Relaxed structures from a DFT study of interstitial H in amorphous In-Ga-Zn oxide (In:Ga:Zn = 1:1:2)

They can include metastable forms and reference structures, such as a clean host or a free molecule. Learned potentials proposed many of the starting structures, and made any amorphous part.

A periodic cell (Ga18HIn18O90Zn36, charge +1), relaxed in HSE06:
163
Lattice="12.7268 0 0 0 12.7268 0 0 0 12.7268" pbc="T T T"
O 8.9 2.143 0.048
Zn 7.385 3.28 0.029
In 4.294 2.418 0.364
O 4.495 0.339 0.544
Zn 10.743 9.844 0.515
Ga 10.62 2.277 0.845
Ga 2.1 4.966 0.819
In 5.658 5.796 0.924
O 3.52 6.163 0.859
O 11.236 0.354 0.956
Zn 7.861 0.766 1.048
O 7.806 4.88 1.037
O 12.225 8.59 1.026
Zn 0.573 0.272 1.072
Ga 9.595 5.412 1.076
Zn 8.124 10.749 1.24
O 1.256 11.263 1.172
O 10.873 4.074 1.388
O 0.605 2.112 1.566
Zn 2.641 7.83 1.647
O 6.522 2.022 1.733
In 5.315 9.621 2.091
O 5.806 7.638 2.326
O 10.847 10.662 2.341
O 6.15 11.441 2.418
O 8.699 12.306 2.353
O 3.844 2.44 2.497
O 1.604 4.595 2.521
O 9.362 6.515 2.512
In 5.011 0.572 2.608
Zn 7.108 3.712 2.626
Ga 10.565 12.537 2.621
O 10.4 1.867 2.747
O 8.184 9.355 2.699
O 3.356 9.721 2.672
Ga 2.208 11.175 2.692
In 12.447 3.724 2.783
Zn 7.744 7.479 2.839
O 5.624 4.939 2.869
Zn 12.665 8.794 2.912
Zn 1.988 1.911 3.039
O 2.877 0.054 3.236
O 1.615 7.705 3.282
Ga 9.833 9.706 3.524
Ga 10.596 6.591 3.834
O 12.062 5.486 3.874
O 11.035 8.359 3.898
O 0.958 10.405 3.918
Zn 1.61 5.861 4.035
In 4.318 3.691 4.107
O 8.248 3.734 4.114
In 7.425 11.801 4.139
Ga 9.424 2.377 4.176
In 5.153 6.716 4.242
O 11.569 12.614 4.183
O 0.67 2.632 4.395
O 5.614 0.479 4.605
O 3.533 5.534 4.596
O 8.305 0.928 4.708
In 2.541 9.106 4.706
O 7.171 6.992 4.769
O 9.111 10.595 4.963
O 4.468 8.463 5.139
Ga 12.594 11.395 5.078
Zn 3.625 0.17 5.189
Zn 12.134 1.456 5.304
Zn 8 5.219 5.331
O 9.873 5.926 5.356
O 6.526 10.377 5.356
Zn 6.764 1.92 5.485
O 3.32 2.149 5.489
Zn 7.549 8.793 5.502
O 5.766 3.54 5.606
O 3.436 11.012 5.573
O 10.442 2.432 5.731
O 1.157 5.214 5.946
Zn 11.89 5.33 5.883
O 11.784 10.075 6.048
Ga 4.898 10.059 6.077
O 0.7 12.679 6.104
In 1.738 3.265 6.299
O 1.603 8.31 6.342
Zn 9.295 0.83 6.369
Ga 12.693 8.772 6.948
In 9.918 10.371 6.948
Zn 2.056 6.546 7.035
Zn 9.63 6.802 7.038
O 11.673 7.242 7.003
O 8.759 8.619 6.998
Zn 4.683 2.852 7.064
O 7.971 1.974 7.232
O 10.351 12.322 7.2
O 8.296 5.066 7.3
Zn 9.561 3.475 7.41
O 0.384 2.23 7.527
O 11.328 4.639 7.609
O 3.873 6.61 7.667
Ga 0.786 0.458 7.831
O 3.132 3.662 7.935
O 5.154 9.775 7.859
O 5.378 1.313 8.091
Zn 4.891 7.99 8.549
Ga 11.779 6.274 8.62
O 0.174 9.522 8.602
Ga 7.159 1.252 8.705
Ga 3.901 5.161 8.715
Ga 7.17 5.459 8.69
O 6.744 7.218 8.829
O 2.296 0.107 8.901
Zn 10.583 0.366 8.862
O 5.633 4.462 8.905
O 0.962 6.547 8.855
O 10.255 2.35 9.023
In 12.082 3.305 9.113
O 9.947 7 9.112
In 8.414 8.444 9.095
Zn 6.023 10.868 9.097
O 9.792 10.07 9.226
O 7.389 12.209 9.153
O 12.488 12.606 9.296
In 4.161 0.577 9.52
In 1.569 8.448 9.676
Zn 11.532 9.622 10.042
H 8.112 3.903 10.126
O 3.615 8.329 10.1
O 7.437 2.335 10.205
O 8.177 4.88 10.212
O 11.701 5.189 10.151
O 7.136 9.641 10.277
Ga 1.297 12.143 10.324
O 0.967 3.352 10.363
O 3.184 5.36 10.418
Zn 5.779 3.381 10.489
O 9.781 0.101 10.611
Zn 2.837 3.422 10.608
Zn 0.982 5.42 10.6
O 4.763 11.633 10.588
Zn 9.892 5.752 10.672
Zn 9.346 2.032 10.814
O 4.253 2.142 10.829
O 1.894 10.508 10.784
In 8.51 11.217 10.803
O 12.683 8.252 11.034
Zn 3.67 9.851 11.409
In 11.551 0.085 11.63
Zn 3.715 6.927 11.611
Zn 6.377 8.67 11.687
O 11.795 10.752 11.706
O 0.94 0.502 11.771
O 11.402 2.247 11.83
O 5.679 7.02 12.018
Zn 0.656 2.551 12.17
Ga 5.506 11.884 12.304
O 5.604 3.913 12.412
O 10.211 6.407 12.423
O 7.295 12.159 12.416
O 0.833 5.754 12.498
Zn 12.076 6.998 12.506
In 0.811 9.705 12.5
O 9.006 9.976 12.455
O 2.513 3.387 12.647
O 2.614 8.613 12.647
O 5.267 10.043 12.715

A periodic cell (Ga18HIn18O90Zn36, charge +1), relaxed in r2SCAN:
163
Lattice="12.7268 0 0 0 12.7268 0 0 0 12.7268" pbc="T T T"
O 2.518 8.74 0.032
O 5.3 10.045 0.027
In 4.507 2.45 0.419
O 4.483 0.306 0.556
Zn 10.565 9.639 0.596
Ga 10.582 2.406 0.712
Zn 7.815 0.952 0.839
Ga 2.163 4.97 0.828
O 3.557 6.224 0.801
O 11.158 0.452 0.901
In 5.698 5.848 0.948
Zn 0.483 0.311 1.11
O 7.863 4.998 1.057
Ga 9.652 5.548 1.102
O 12.151 8.548 1.089
O 1.098 11.289 1.242
O 10.927 4.194 1.274
Zn 8.021 10.817 1.413
O 0.634 2.142 1.542
Zn 2.586 7.809 1.649
O 6.411 1.987 1.712
In 5.257 9.598 2.125
O 8.639 12.48 2.236
O 10.69 10.681 2.281
Zn 7.125 3.672 2.436
O 5.824 7.634 2.382
O 6.186 11.395 2.448
O 3.827 2.416 2.513
O 1.596 4.625 2.521
O 9.411 6.631 2.55
Ga 10.498 12.581 2.547
In 4.99 0.527 2.622
O 10.488 2.041 2.697
O 3.312 9.769 2.726
Ga 2.134 11.196 2.711
In 12.413 3.724 2.761
O 5.63 4.914 2.846
Zn 7.746 7.483 2.916
O 8.138 9.383 2.916
Zn 1.99 1.913 3.035
Zn 12.674 8.746 2.958
O 2.852 0.046 3.283
O 1.621 7.695 3.313
Ga 9.836 9.743 3.612
O 12.054 5.49 3.911
Ga 10.596 6.62 3.924
O 11.049 8.402 4.001
O 0.923 10.391 3.962
Ga 9.446 2.473 4.111
In 4.302 3.701 4.071
O 8.166 3.743 4.051
Zn 1.575 5.849 4.067
O 11.574 12.638 4.079
In 7.436 11.83 4.183
In 5.141 6.687 4.273
O 0.678 2.647 4.39
O 5.643 0.481 4.617
O 8.35 0.99 4.614
O 3.501 5.535 4.612
In 2.565 9.13 4.742
O 7.154 6.928 4.834
O 9.229 10.83 4.963
O 4.537 8.514 5.119
Ga 12.53 11.408 5.067
Zn 3.644 0.181 5.234
Zn 12.115 1.471 5.234
Zn 6.801 2.022 5.316
Zn 7.93 5.132 5.409
O 9.834 5.865 5.391
O 3.308 2.139 5.485
O 6.622 10.421 5.52
O 5.769 3.603 5.587
Zn 7.429 8.708 5.557
O 10.456 2.477 5.693
O 3.472 11.034 5.657
Zn 11.886 5.284 5.924
O 1.152 5.214 5.98
Ga 4.942 10.077 6.141
O 11.775 10.099 6.103
O 0.591 12.719 6.11
Zn 9.333 0.834 6.262
In 1.701 3.243 6.339
O 1.618 8.3 6.367
Zn 4.646 2.836 6.968
O 11.678 7.221 7.012
O 8.747 8.599 6.979
Ga 12.694 8.763 6.962
In 9.877 10.372 6.95
O 7.966 1.999 7.093
Zn 2.073 6.53 7.072
Zn 9.618 6.755 7.072
O 10.254 12.335 7.249
Zn 9.624 3.485 7.416
O 8.332 5.022 7.391
O 0.356 2.249 7.63
O 11.368 4.613 7.674
O 3.905 6.586 7.669
Ga 0.705 0.464 7.855
O 5.25 1.224 7.919
O 3.15 3.638 7.926
O 5.216 9.669 7.905
Ga 7.014 1.356 8.463
Ga 11.796 6.258 8.649
Zn 4.939 7.896 8.627
O 0.176 9.504 8.628
Ga 3.98 5.105 8.69
O 2.249 0.071 8.881
Zn 10.499 0.381 8.893
O 5.696 4.376 8.904
Ga 7.297 5.323 8.904
O 0.988 6.548 8.888
O 6.768 7.098 8.907
O 10.204 2.344 9.023
O 9.961 6.987 9.12
In 8.374 8.393 9.092
O 7.209 12.279 9.183
In 12.053 3.28 9.292
O 9.777 10.033 9.268
Zn 5.919 10.718 9.271
O 12.42 12.58 9.341
In 4.124 0.579 9.496
In 1.59 8.453 9.738
Zn 11.523 9.56 10.039
O 7.223 2.043 10.138
H 7.149 12.658 10.085
O 11.73 5.221 10.226
O 3.646 8.316 10.172
O 7.198 9.658 10.334
Ga 1.29 12.131 10.331
O 1.047 3.373 10.425
O 8.255 4.76 10.432
O 3.284 5.357 10.407
Zn 5.792 3.302 10.493
O 9.658 0.103 10.63
Zn 1.059 5.428 10.603
O 4.725 11.623 10.601
Zn 9.11 2.11 10.673
Zn 2.921 3.444 10.699
Zn 9.892 5.758 10.713
O 1.843 10.491 10.835
O 4.268 2.092 10.859
In 8.727 11.016 10.984
O 12.667 8.272 11.077
Zn 3.66 9.796 11.54
In 11.503 0.117 11.585
Zn 3.928 6.875 11.555
O 11.479 2.296 11.747
O 0.904 0.456 11.794
O 11.469 10.701 11.763
Zn 6.785 8.755 12.017
Zn 7.708 3.996 12.141
O 5.84 7.144 12.083
Zn 0.744 2.539 12.211
Ga 5.509 11.877 12.314
O 7.315 12.198 12.293
O 5.712 4.005 12.358
O 10.211 6.564 12.427
O 0.9 5.77 12.496
Zn 12.119 6.958 12.511
In 0.679 9.754 12.55
O 8.848 2.38 12.649
O 2.648 3.39 12.705
O 8.672 9.694 12.673

A periodic cell (Ga18HIn18O90Zn36, charge +1), relaxed in HSE06:
163
Lattice="12.7268 0 0 0 12.7268 0 0 0 12.7268" pbc="T T T"
O 5.306 10.05 0.026
O 2.518 8.783 0.059
In 4.509 2.454 0.421
O 4.498 0.321 0.553
Zn 10.588 9.687 0.582
Ga 10.569 2.381 0.747
Zn 7.805 0.945 0.846
Ga 2.178 4.972 0.808
O 3.565 6.225 0.779
O 11.168 0.428 0.914
In 5.699 5.846 0.946
Zn 0.475 0.318 1.107
O 7.87 4.995 1.056
Ga 9.659 5.528 1.123
O 12.166 8.575 1.084
O 1.117 11.304 1.247
O 10.909 4.156 1.35
Zn 8.027 10.807 1.395
O 0.628 2.154 1.557
Zn 2.597 7.801 1.64
O 6.406 1.988 1.72
In 5.247 9.609 2.116
O 8.615 12.458 2.239
O 10.675 10.694 2.281
Zn 7.129 3.68 2.436
O 5.804 7.651 2.381
O 6.169 11.394 2.444
O 3.836 2.429 2.513
O 1.616 4.66 2.506
In 4.994 0.536 2.614
O 9.405 6.617 2.558
Ga 10.471 12.591 2.557
O 10.397 1.957 2.686
O 3.327 9.79 2.749
Ga 2.142 11.201 2.715
In 12.461 3.771 2.752
O 5.638 4.929 2.836
Zn 7.738 7.484 2.912
O 8.14 9.373 2.875
Zn 1.997 1.919 3.038
Zn 12.678 8.754 2.956
O 2.857 0.054 3.271
O 1.634 7.714 3.308
Ga 9.825 9.739 3.589
O 12.063 5.514 3.905
Ga 10.599 6.629 3.918
O 11.044 8.409 3.981
O 0.927 10.406 3.966
Ga 9.417 2.434 4.118
In 4.32 3.71 4.058
O 8.162 3.723 4.062
Zn 1.607 5.873 4.066
O 11.547 12.62 4.097
In 7.418 11.81 4.17
In 5.142 6.709 4.264
O 0.662 2.669 4.378
O 5.625 0.466 4.602
O 8.325 0.952 4.63
O 3.53 5.536 4.592
In 2.559 9.141 4.742
O 7.145 6.937 4.827
O 9.189 10.772 4.964
O 4.508 8.498 5.14
Ga 12.527 11.408 5.072
Zn 3.644 0.17 5.212
Zn 12.113 1.47 5.203
Zn 6.788 1.992 5.327
Zn 7.956 5.146 5.394
O 9.843 5.885 5.388
O 3.281 2.14 5.468
O 6.588 10.405 5.486
O 5.747 3.564 5.574
Zn 7.44 8.716 5.569
O 10.439 2.445 5.686
O 3.458 11.026 5.666
Zn 11.909 5.321 5.918
O 1.173 5.225 5.973
Ga 4.925 10.066 6.14
O 11.777 10.108 6.121
O 0.569 12.724 6.114
Zn 9.315 0.829 6.276
In 1.708 3.261 6.32
O 1.606 8.305 6.351
In 9.873 10.351 6.937
Zn 4.62 2.801 6.952
O 11.683 7.231 7.019
O 8.746 8.597 6.998
Ga 12.7 8.771 6.973
O 7.955 1.999 7.105
Zn 2.075 6.55 7.084
Zn 9.624 6.748 7.082
O 10.14 12.298 7.297
Zn 9.625 3.48 7.416
O 8.338 5.025 7.391
O 0.392 2.263 7.618
O 11.376 4.62 7.654
O 3.904 6.583 7.686
Ga 0.733 0.479 7.847
O 5.249 1.221 7.946
O 3.152 3.646 7.904
O 5.215 9.676 7.901
Ga 7.014 1.359 8.478
Ga 11.801 6.261 8.645
Zn 4.947 7.9 8.618
O 0.19 9.496 8.637
Ga 3.99 5.093 8.682
O 2.256 0.082 8.893
Zn 10.53 0.373 8.898
O 5.705 4.389 8.917
Ga 7.307 5.326 8.907
O 0.984 6.563 8.897
O 6.786 7.101 8.913
O 10.238 2.339 9.023
O 9.971 6.985 9.126
In 8.389 8.386 9.102
In 12.075 3.291 9.242
O 7.198 12.291 9.211
O 9.776 10.013 9.294
Zn 5.914 10.722 9.272
O 12.436 12.589 9.313
In 4.12 0.581 9.51
In 1.587 8.455 9.756
Zn 11.536 9.572 10.049
O 7.243 2.057 10.14
H 7.127 12.67 10.107
O 11.736 5.202 10.198
O 3.635 8.31 10.18
O 7.197 9.652 10.319
Ga 1.275 12.132 10.324
O 1.032 3.362 10.421
O 8.258 4.768 10.437
O 3.288 5.338 10.394
Zn 5.795 3.299 10.493
O 9.675 0.087 10.636
Zn 1.045 5.417 10.601
O 4.723 11.634 10.603
Zn 9.134 2.095 10.681
Zn 2.907 3.436 10.706
Zn 9.908 5.748 10.715
O 1.842 10.502 10.83
O 4.269 2.096 10.854
In 8.705 11.023 10.957
O 12.684 8.283 11.09
Zn 3.963 6.846 11.525
Zn 3.653 9.794 11.54
In 11.496 0.121 11.607
O 0.885 0.456 11.783
O 11.46 2.285 11.79
O 11.523 10.719 11.763
Zn 6.775 8.762 12.001
Zn 7.713 3.99 12.145
O 5.856 7.135 12.093
Zn 0.719 2.538 12.21
Ga 5.507 11.88 12.313
O 7.306 12.2 12.278
O 5.714 3.998 12.367
O 10.244 6.508 12.444
O 0.9 5.761 12.495
Zn 12.136 6.981 12.526
O 8.696 9.718 12.639
In 0.694 9.777 12.555
O 8.848 2.371 12.657
O 2.652 3.383 12.708

A periodic cell (Ga18HIn18O90Zn36, charge +1), relaxed in r2SCAN:
163
Lattice="12.7268 0 0 0 12.7268 0 0 0 12.7268" pbc="T T T"
O 2.628 3.394 0.006
In 4.479 2.403 0.407
Ga 5.598 11.688 0.393
Zn 10.753 9.847 0.454
O 4.376 0.293 0.657
Ga 10.575 2.375 0.716
Zn 7.783 0.97 0.832
O 11.157 0.413 0.881
Ga 2.131 4.978 0.865
In 5.646 5.816 0.922
O 3.529 6.201 0.907
Zn 0.506 0.271 1.038
O 7.835 5.008 1.05
O 12.197 8.611 1.011
Ga 9.645 5.512 1.1
Zn 8.288 10.761 1.225
O 1.207 11.271 1.181
O 10.893 4.144 1.339
O 0.592 2.103 1.556
Zn 2.715 7.904 1.645
O 6.378 1.961 1.767
O 8.594 12.426 2.242
O 10.683 10.719 2.291
O 5.994 11.433 2.28
Zn 7.118 3.659 2.442
O 5.842 7.582 2.393
O 3.757 2.437 2.528
O 9.426 6.603 2.542
O 1.582 4.587 2.551
Ga 10.488 12.628 2.556
In 4.883 0.619 2.74
O 10.402 1.949 2.683
O 8.133 9.384 2.706
O 3.337 9.736 2.667
Ga 2.174 11.182 2.691
In 12.407 3.717 2.78
O 5.602 4.861 2.836
Zn 7.762 7.446 2.837
Zn 12.641 8.748 2.882
In 5.41 9.534 2.938
Zn 1.927 1.897 3.035
O 1.581 7.678 3.248
O 2.802 0.038 3.356
Ga 9.793 9.726 3.553
O 12.057 5.49 3.924
Ga 10.6 6.617 3.922
O 11.025 8.407 3.938
O 0.889 10.399 3.904
O 8.223 3.805 4.001
In 7.448 11.896 4.043
Ga 9.424 2.475 4.12
In 4.283 3.661 4.104
Zn 1.586 5.842 4.06
O 11.479 12.625 4.152
In 5.204 6.554 4.261
O 0.656 2.629 4.41
O 8.349 0.984 4.644
O 3.506 5.497 4.648
O 5.662 0.397 4.663
In 2.434 9.067 4.679
O 7.19 6.973 4.817
O 6.353 10.199 4.834
O 4.442 8.449 4.878
O 9.003 10.593 5.011
Ga 12.51 11.396 5.055
Zn 3.528 0.138 5.311
Zn 12.099 1.462 5.276
Zn 7.969 5.153 5.389
O 9.846 5.897 5.407
Zn 6.779 1.923 5.463
O 3.33 2.097 5.534
Zn 7.584 8.809 5.504
O 5.803 3.57 5.564
O 3.435 10.958 5.619
O 10.442 2.502 5.689
Zn 11.888 5.273 5.926
O 1.162 5.192 5.98
Ga 4.889 9.949 5.985
O 11.738 10.072 6.06
O 0.656 12.678 6.069
Zn 9.347 0.849 6.303
In 1.725 3.226 6.353
O 1.607 8.285 6.375
Zn 4.741 2.884 7.026
O 11.661 7.236 7.02
O 8.722 8.622 7.029
Ga 12.675 8.77 6.96
In 9.887 10.397 7.027
Zn 2.082 6.507 7.072
Zn 9.596 6.773 7.086
O 7.964 1.929 7.16
O 10.43 12.362 7.154
Zn 9.604 3.479 7.426
O 8.318 5.006 7.38
O 0.33 2.22 7.576
O 3.927 6.555 7.65
O 5.486 9.503 7.62
O 11.371 4.615 7.667
Ga 0.652 0.425 7.819
O 5.335 1.19 7.858
O 3.183 3.599 7.958
Ga 7.099 1.068 8.529
Ga 11.794 6.258 8.643
Zn 5.011 7.852 8.605
O 0.197 9.561 8.594
Ga 3.968 5.109 8.729
O 2.205 0.043 8.822
O 7.534 12.021 8.832
Zn 10.459 0.373 8.854
O 5.68 4.357 8.922
Ga 7.3 5.284 8.911
O 0.989 6.552 8.859
Zn 6.099 10.752 8.871
O 10.213 2.353 9.008
O 6.81 7.062 8.969
O 9.95 6.945 9.125
In 8.415 8.388 9.158
O 9.808 10.051 9.241
In 4.021 0.749 9.333
In 12.067 3.273 9.262
O 12.402 12.591 9.33
In 1.612 8.466 9.659
O 3.685 8.378 10.038
Zn 11.55 9.638 10.04
O 7.198 1.908 10.149
O 11.742 5.21 10.21
O 7.097 9.632 10.25
O 4.858 11.715 10.18
Ga 1.271 12.137 10.322
O 1.055 3.369 10.398
O 8.275 4.654 10.415
O 3.222 5.407 10.416
Zn 5.825 3.205 10.468
O 9.673 0.166 10.611
Zn 9.071 2.139 10.641
Zn 1.035 5.433 10.604
Zn 9.896 5.694 10.706
H 5.569 12.082 10.733
O 4.221 2.094 10.844
Zn 2.922 3.5 10.751
O 1.952 10.526 10.78
In 8.451 11.23 10.76
O 12.694 8.271 11.015
Zn 3.689 9.854 11.435
In 11.509 0.161 11.546
Zn 3.721 6.967 11.614
Zn 6.331 8.704 11.719
O 11.808 10.801 11.683
O 0.939 0.509 11.761
O 11.488 2.324 11.769
O 5.686 7.008 11.982
Zn 0.742 2.558 12.205
Zn 7.686 3.978 12.153
O 5.702 3.935 12.352
O 10.229 6.49 12.415
O 9.011 9.977 12.393
O 7.208 12.183 12.391
O 0.868 5.746 12.509
Zn 12.114 6.99 12.473
In 0.816 9.719 12.483
O 2.577 8.553 12.584
O 5.179 10.001 12.634
O 8.837 2.368 12.656

A periodic cell (Ga18HIn18O90Zn36, charge +1), relaxed in HSE06:
163
Lattice="12.7268 0 0 0 12.7268 0 0 0 12.7268" pbc="T T T"
O 2.631 3.39 0.008
In 4.476 2.41 0.407
Zn 10.767 9.868 0.447
Ga 5.596 11.689 0.397
O 4.394 0.311 0.654
Ga 10.563 2.359 0.748
Zn 7.776 0.962 0.84
Ga 2.142 4.982 0.849
O 11.163 0.39 0.896
In 5.641 5.81 0.914
O 3.534 6.204 0.891
Zn 0.496 0.273 1.039
O 7.842 5.006 1.048
O 12.214 8.631 1.007
Ga 9.652 5.499 1.114
Zn 8.283 10.747 1.221
O 1.218 11.277 1.186
O 10.881 4.119 1.392
O 0.588 2.11 1.57
Zn 2.728 7.913 1.637
O 6.378 1.962 1.776
O 10.662 10.713 2.287
O 5.976 11.424 2.278
O 8.575 12.4 2.252
Zn 7.123 3.67 2.442
O 5.827 7.598 2.393
O 3.769 2.447 2.53
O 1.592 4.613 2.537
O 9.42 6.591 2.548
Ga 10.468 12.613 2.56
In 4.891 0.631 2.727
O 10.336 1.9 2.675
O 8.129 9.372 2.7
O 3.342 9.747 2.675
Ga 2.178 11.186 2.694
In 12.44 3.751 2.774
O 5.607 4.877 2.824
Zn 7.753 7.442 2.831
Zn 12.647 8.75 2.883
Zn 1.935 1.905 3.037
In 5.4 9.538 2.953
O 1.595 7.695 3.248
O 2.814 0.043 3.34
Ga 9.784 9.716 3.543
O 12.059 5.504 3.919
Ga 10.6 6.619 3.917
O 11.022 8.406 3.92
O 0.898 10.411 3.912
O 8.213 3.781 4.018
In 7.437 11.88 4.038
Ga 9.402 2.445 4.123
In 4.301 3.668 4.095
Zn 1.613 5.857 4.054
O 11.474 12.607 4.146
In 5.204 6.569 4.243
O 0.646 2.646 4.401
O 5.648 0.383 4.646
O 3.532 5.497 4.629
O 8.331 0.953 4.653
In 2.437 9.079 4.677
O 7.179 6.972 4.809
O 6.343 10.199 4.83
O 4.436 8.452 4.875
O 8.988 10.561 5.008
Ga 12.507 11.395 5.061
Zn 12.097 1.457 5.243
Zn 3.552 0.135 5.284
Zn 7.987 5.161 5.382
O 9.85 5.913 5.404
Zn 6.774 1.901 5.473
O 3.31 2.105 5.518
Zn 7.591 8.81 5.497
O 5.785 3.533 5.556
O 3.434 10.954 5.621
O 10.43 2.471 5.68
Zn 11.909 5.305 5.922
O 1.181 5.198 5.971
Ga 4.883 9.946 5.984
O 11.744 10.068 6.067
O 0.625 12.686 6.078
Zn 9.336 0.839 6.308
In 1.73 3.239 6.339
O 1.604 8.288 6.355
Zn 4.712 2.86 7.014
O 11.67 7.239 7.022
O 8.722 8.619 7.033
Ga 12.685 8.77 6.963
In 9.893 10.374 7.019
Zn 2.081 6.521 7.081
Zn 9.6 6.767 7.093
O 7.959 1.915 7.17
O 10.38 12.332 7.17
Zn 9.604 3.473 7.43
O 8.32 5.005 7.384
O 0.365 2.237 7.576
O 5.478 9.514 7.617
O 11.375 4.621 7.651
O 3.923 6.555 7.661
Ga 0.675 0.445 7.819
O 5.329 1.193 7.885
O 3.18 3.617 7.94
Ga 7.097 1.075 8.547
Ga 11.796 6.262 8.639
Zn 5.012 7.856 8.593
O 0.21 9.55 8.595
Ga 3.972 5.107 8.729
O 2.211 0.061 8.841
Zn 10.484 0.365 8.856
O 5.683 4.379 8.94
Ga 7.305 5.294 8.918
O 0.982 6.566 8.864
Zn 6.101 10.745 8.882
O 7.514 12.034 8.872
O 10.242 2.349 9.009
O 6.823 7.072 8.966
O 9.958 6.954 9.127
In 12.082 3.286 9.221
In 8.423 8.39 9.152
O 9.809 10.041 9.232
O 12.415 12.603 9.314
In 4.027 0.736 9.352
In 1.604 8.467 9.676
O 3.668 8.373 10.037
Zn 11.557 9.651 10.036
O 7.219 1.938 10.148
O 11.743 5.199 10.186
O 7.116 9.623 10.249
O 4.851 11.709 10.181
Ga 1.256 12.144 10.322
O 1.034 3.36 10.401
O 8.273 4.679 10.425
O 3.215 5.394 10.409
Zn 5.821 3.208 10.466
O 9.686 0.15 10.611
Zn 1.024 5.424 10.601
Zn 9.096 2.121 10.652
Zn 9.907 5.701 10.708
H 5.564 12.058 10.735
O 4.219 2.098 10.836
Zn 2.902 3.491 10.752
O 1.94 10.539 10.781
In 8.451 11.229 10.759
O 12.701 8.286 11.023
Zn 3.674 9.852 11.431
In 11.499 0.166 11.565
Zn 3.734 6.96 11.6
Zn 6.337 8.711 11.727
O 11.823 10.815 11.677
O 0.916 0.508 11.76
O 11.467 2.31 11.81
O 5.693 7.013 11.998
Zn 0.718 2.557 12.209
Zn 7.691 3.973 12.154
O 5.703 3.927 12.363
O 10.256 6.457 12.433
O 9.022 9.991 12.384
O 7.205 12.175 12.397
O 0.868 5.739 12.506
Zn 12.129 7.007 12.485
In 0.822 9.736 12.484
O 2.567 8.567 12.583
O 5.178 10.018 12.608
O 8.835 2.36 12.667
